Relaxed point defects in BAs (P42/mnm)

Each is one defect in a periodic cell, named by the atoms that it adds and removes. Nearby atoms may have rearranged, and its site needn't be the most stable one. Unless it was free, the lattice is the bulk crystal's, which may come from another functional.

One interstitial H atom (As32B32H, charge +1), loosely relaxed in r2SCAN:
65
Lattice="5.8567 5.8567 -6.7424 5.8567 -5.8567 -6.7424 -5.8567 5.8567 -6.7424" pbc="T T T"
As 6.918 4.745 -18.512
B 4.815 4.812 -18.528
As 4.003 3.994 -16.838
B 4.828 4.819 -15.157
As 1.938 1.557 -13.478
B 3.998 1.891 -13.474
As 7.75 1.873 -13.472
As 3.998 3.982 -13.472
B 1.933 4.223 -13.469
As 1.876 7.738 -13.473
H 1.322 3.07 -13.438
As 6.936 -1.059 -11.792
B 4.832 -1.032 -11.788
B 1.054 0.985 -11.756
B 6.925 1.039 -11.792
As -1.048 1.052 -11.791
As 4.821 1.067 -11.779
B -1.021 4.844 -11.787
B 4.826 4.819 -11.787
As -1.058 6.942 -11.786
B 1.046 6.956 -11.771
As 1.08 4.875 -11.746
B 1.909 -1.886 -10.083
As 4.016 -1.856 -10.096
B 7.761 -1.884 -10.102
B -1.858 1.898 -10.104
As 1.884 1.868 -10.103
B 3.984 1.898 -10.104
As 7.745 1.877 -10.116
As -1.84 3.999 -10.105
B 1.908 3.971 -10.102
As 4.006 3.991 -10.104
As 1.887 7.736 -10.085
B -1.875 7.757 -10.1
As 6.936 -0.993 -8.451
As 1.081 -1.056 -8.406
B 4.835 -1.017 -8.413
B 1.055 1.041 -8.415
As -1.049 1.065 -8.415
As 4.798 1.081 -8.416
B 6.903 1.091 -8.431
As 6.917 4.746 -8.434
B -1.027 4.824 -8.415
As 1.077 4.796 -8.416
B 4.814 4.811 -8.414
As -1.037 6.923 -8.425
B 1.068 6.896 -8.409
B 4.004 -3.955 -6.73
B 1.913 -1.885 -6.727
As 4.023 -1.854 -6.727
B -1.873 1.895 -6.731
As 1.875 1.87 -6.729
B 3.977 1.901 -6.731
B -3.96 3.965 -6.731
As -1.848 3.994 -6.729
B 1.895 3.967 -6.733
As 3.996 3.992 -6.727
As 1.078 -1.056 -5.051
B 1.053 1.041 -5.046
As -1.052 1.066 -5.045
B 1.91 -1.887 -3.376
B -1.859 1.9 -3.357
As 1.882 1.871 -3.361
B 1.048 0.99 -1.71
As -1.052 1.052 -1.67

One interstitial H atom (As32B32H, charge -1), loosely relaxed in r2SCAN:
65
Lattice="5.8567 5.8567 -6.7424 5.8567 -5.8567 -6.7424 -5.8567 5.8567 -6.7424" pbc="T T T"
As 6.823 4.705 -18.562
B 4.741 4.925 -18.557
B 7.686 3.903 -16.876
As 3.955 4.036 -16.874
B 3.916 7.768 -16.872
As 6.88 4.769 -15.191
B 4.776 4.863 -15.187
As 1.96 1.806 -13.51
As 7.706 1.847 -13.529
B 4.054 1.947 -13.538
B 9.775 1.91 -13.502
B 1.854 3.907 -13.49
B 7.685 3.944 -13.501
As 3.968 4.029 -13.503
As 1.896 7.668 -13.509
B 1.831 9.753 -13.499
As 6.919 -1.077 -11.812
B 4.814 -1.002 -11.818
H 2.869 0.246 -11.828
B 1.762 0.707 -11.81
B 6.939 1.02 -11.818
As 4.85 1.101 -11.814
As -1.085 1.164 -11.814
As 1.018 4.75 -11.82
B -1.086 4.841 -11.817
As 6.877 4.775 -11.812
B 4.779 4.855 -11.811
As -1.045 6.944 -11.815
B 1.068 6.851 -11.817
B 7.719 -1.916 -10.119
As 3.949 -1.835 -10.14
As 1.942 1.819 -10.116
As 7.705 1.844 -10.105
B 4.04 1.944 -10.095
B 1.849 3.918 -10.142
B 7.687 3.941 -10.124
As -1.92 4.007 -10.133
As 3.963 4.027 -10.121
As 1.89 7.677 -10.127
B -1.87 7.785 -10.141
B 1.067 1.012 -8.451
As -1.051 1.101 -8.467
B 1.048 6.848 -8.464
As -1.032 6.947 -8.472
As 6.876 -1.108 -8.437
B 4.761 -1.016 -8.441
B 6.903 0.988 -8.426
As 4.823 1.087 -8.424
B -1.095 4.844 -8.449
As 1.02 4.752 -8.447
As 6.881 4.77 -8.438
B 4.777 4.862 -8.44
As 3.935 -1.851 -6.756
As 1.883 1.845 -6.755
B -1.857 1.915 -6.76
B 3.99 1.927 -6.752
B 1.861 3.943 -6.765
As -1.906 4.019 -6.752
As 3.955 4.034 -6.754
B 1.056 1.018 -5.073
As -1.046 1.092 -5.066
As 1.88 1.844 -3.389
B -1.863 1.918 -3.379
B 1.069 1.013 -1.689
As -1.049 1.1 -1.68

One interstitial H atom (As64B64H, atomic moments summing to 0.6 μB), relaxed in r2SCAN:
129
Lattice="0 0 -13.4848 0 11.7134 -6.7424 11.7134 0 -6.7424" pbc="T T T"
B 10.668 10.641 -25.28
As 9.857 9.822 -23.591
B 10.696 4.809 -21.908
As 10.644 6.91 -21.911
As 6.952 10.636 -21.912
B 4.852 10.678 -21.911
B 10.692 10.669 -21.914
B 7.76 3.973 -20.227
As 9.869 3.96 -20.227
As 7.725 7.718 -20.227
B 9.821 7.738 -20.227
B 3.961 7.76 -20.228
B 7.773 9.811 -20.227
As 9.867 9.839 -20.227
B 1.904 9.856 -20.227
As 4.003 9.866 -20.227
As 1.059 10.684 -18.552
As 10.57 1.017 -18.508
B 4.828 4.82 -18.542
As 6.926 4.799 -18.542
B 10.697 4.809 -18.545
As 4.789 6.922 -18.544
B 6.89 6.898 -18.541
As 10.644 6.91 -18.544
As 6.952 10.636 -18.542
B 4.852 10.678 -18.542
B 10.692 10.669 -18.539
As 7.727 1.873 -16.86
B 1.905 3.989 -16.857
As 4 3.991 -16.858
B 7.754 3.973 -16.854
As 9.86 3.985 -16.858
B 3.958 7.75 -16.858
B 9.813 7.726 -16.859
As 1.858 7.753 -16.865
As 9.856 9.821 -16.863
B 1.905 9.856 -16.868
As 4.006 9.853 -16.861
B 3.969 1.894 -16.841
B 9.797 1.885 -16.844
As 7.716 7.717 -16.85
B 7.759 9.814 -16.849
B 6.95 1.017 -15.193
As 4.884 1.059 -15.198
As 10.651 1.058 -15.173
As 1.084 4.841 -15.18
B 4.816 4.806 -15.162
As 6.919 4.791 -15.166
B 10.687 4.811 -15.169
B 1.028 6.931 -15.179
As 4.78 6.91 -15.169
B 6.88 6.89 -15.169
As 10.644 6.908 -15.17
B 10.668 10.641 -15.174
As 1.078 10.672 -15.175
B 4.827 10.675 -15.17
As 6.925 10.655 -15.17
H 3.086 1.436 -13.485
B 4.215 1.884 -13.484
As 7.74 1.852 -13.485
B 9.831 1.883 -13.485
As 1.293 2.075 -13.485
As 3.999 3.939 -13.485
B 1.903 4.015 -13.485
B 7.753 3.956 -13.485
As 9.854 3.982 -13.485
As 1.856 7.748 -13.485
B 3.957 7.746 -13.485
As 7.708 7.719 -13.485
B 9.807 7.728 -13.485
B 1.904 9.846 -13.484
As 4.001 9.846 -13.484
B 7.75 9.822 -13.484
As 9.846 9.822 -13.485
B 6.95 1.017 -11.778
B 0.939 1.071 -11.773
As 4.884 1.06 -11.772
As 10.651 1.058 -11.797
As 1.084 4.841 -11.79
B 4.816 4.806 -11.807
As 6.919 4.791 -11.803
B 10.687 4.811 -11.799
B 1.028 6.931 -11.791
As 4.78 6.91 -11.8
B 6.88 6.889 -11.802
As 10.644 6.908 -11.799
As 1.078 10.672 -11.794
B 4.826 10.675 -11.797
As 6.925 10.655 -11.799
As 1.857 1.891 -10.131
B 3.969 1.894 -10.128
As 7.727 1.873 -10.11
B 9.797 1.885 -10.125
B 1.905 3.989 -10.112
As 4 3.991 -10.111
B 7.753 3.972 -10.115
As 9.86 3.985 -10.111
B 3.958 7.75 -10.113
As 7.716 7.717 -10.12
B 9.813 7.727 -10.111
As 1.857 7.753 -10.104
B 7.759 9.814 -10.12
B 1.905 9.857 -10.101
As 4.006 9.853 -10.108
As 10.568 1.017 -8.461
B 6.882 1.044 -8.431
B 1.037 1.058 -8.436
As 4.782 1.061 -8.431
As 1.073 4.811 -8.427
B 4.828 4.82 -8.427
As 6.926 4.799 -8.427
B 1.029 6.913 -8.424
As 4.79 6.922 -8.426
B 6.89 6.898 -8.43
As 1.059 10.685 -8.417
As 1.86 1.885 -6.742
B 3.96 1.894 -6.743
As 7.701 1.873 -6.743
B 9.794 1.857 -6.743
B 1.902 3.984 -6.742
As 3.999 3.994 -6.743
As 1.86 7.749 -6.743
B 6.882 1.044 -5.055
As 4.782 1.062 -5.054
As 1.073 4.811 -5.057
B 1.029 6.913 -5.062
B 1.037 1.058 -5.05
As 1.857 1.892 -3.354
B 0.938 1.073 -1.714
